Computed properties of LiBaSrCuO4 (Pmmm)

This crystal was derived from LiSr2AgO4 (P4/mmm; itself a constructed crystal) by replacing Ag by Cu, then replacing 50% of the Sr by Ba in an ordered pattern.

Method
Our DFT code relaxed the cell in HSE06, with our DFT code's soft PAW datasets, plane waves to 420 eV, Gaussian smearing of 0.02 eV. A copy was also relaxed with r2SCAN (our DFT code) and PBEsol+U (VASP; U = 4 eV on Cu d).

Computing times, on virtual CPUs of a shared AMD EPYC server
Method | k-points | One run
HSE06 (our DFT code) | 5×5×8 | 51 s on 2 CPUs
r2SCAN (our DFT code) | 5×5×8 | 42 s on 1 CPU
PBEsol+U (VASP) | 5×5×8 | not given
MS-PBEl (VASP) | 5×5×8 | not given
r2SCAN+rVV10 (our DFT code) | 5×5×8 | 23 s on 1 CPU
HSEsol (our DFT code) | 3×3×5 | 37 s on 1 CPU
RPA@r2SCAN (VASP) | n/a | not given
One run is the wall time to compute the 8-atom cell from scratch, at fixed geometry with those k-points, plus any analysis of its bands, orbitals and charges, which differs between methods. Semilocal runs correct the energies, forces and stresses of HSEsol (our DFT code) for a coarse k-mesh, and a single run's time leaves them out. The RPA's time for a cell covers about twenty starts of its program, on the primitive cell and several k-meshes, which count as one run.

Structure
The crystal is orthorhombic (Pmmm). Its primitive cell in fractional coordinates:
a, b, c = 5.678, 5.567, 3.573 Å; α, β, γ = 90°, 90°, 90°
Li 0 0 0
O 0.2724 0.2596 0
O 0.7276 0.7404 0
O 0.7276 0.2596 0
O 0.2724 0.7404 0
Ba 0 0.5 0.5
Sr 0.5 0 0.5
Cu 0.5 0.5 0

Ba has 8 O at 2.72 Å; Sr has 8 O at 2.64 Å; Li has 4 O at 2.12 Å.

Properties
Band gap (eV): HSE06 gives 1.93, r2SCAN gives 0.64, PBEsol+U gives 0.27
Formation energy (eV/atom): HSE06 gives −1.865, r2SCAN gives −2.074
Volume per atom (Å³): HSE06 gives 14.12, r2SCAN gives 14.17, PBEsol+U gives 13.88
Harmonic-mean hole mass (m_e): r2SCAN gives 1.10

In HSE06 the gap is indirect. In VASP, PBEsol gives a band gap of 0.26 eV (while in our DFT code it gives 0.34 eV).

Stability
At 0 K, HSE06 finds it unstable, with imaginary vibration at the zone centre (down to 30i cm⁻¹), though PBEsol in our DFT code finds no imaginary vibration at the zone centre. Its HSE06 energy of mixing from LiSr2CuO4 and LiBa2CuO4 in the P4/mmm structure is +13 meV/atom. The RPA's numerical error is about 5 meV per atom in a crystal with a clear gap and 15 in one without, or at times three times that, so it doesn't resolve smaller differences. In RPA@r2SCAN (VASP), at the HSE06 geometry, this crystal's formation energy from the elements is −2.081 eV/atom, and its energy of mixing from LiSr2CuO4 and LiBa2CuO4 in the P4/mmm structure is 14.8 meV/atom.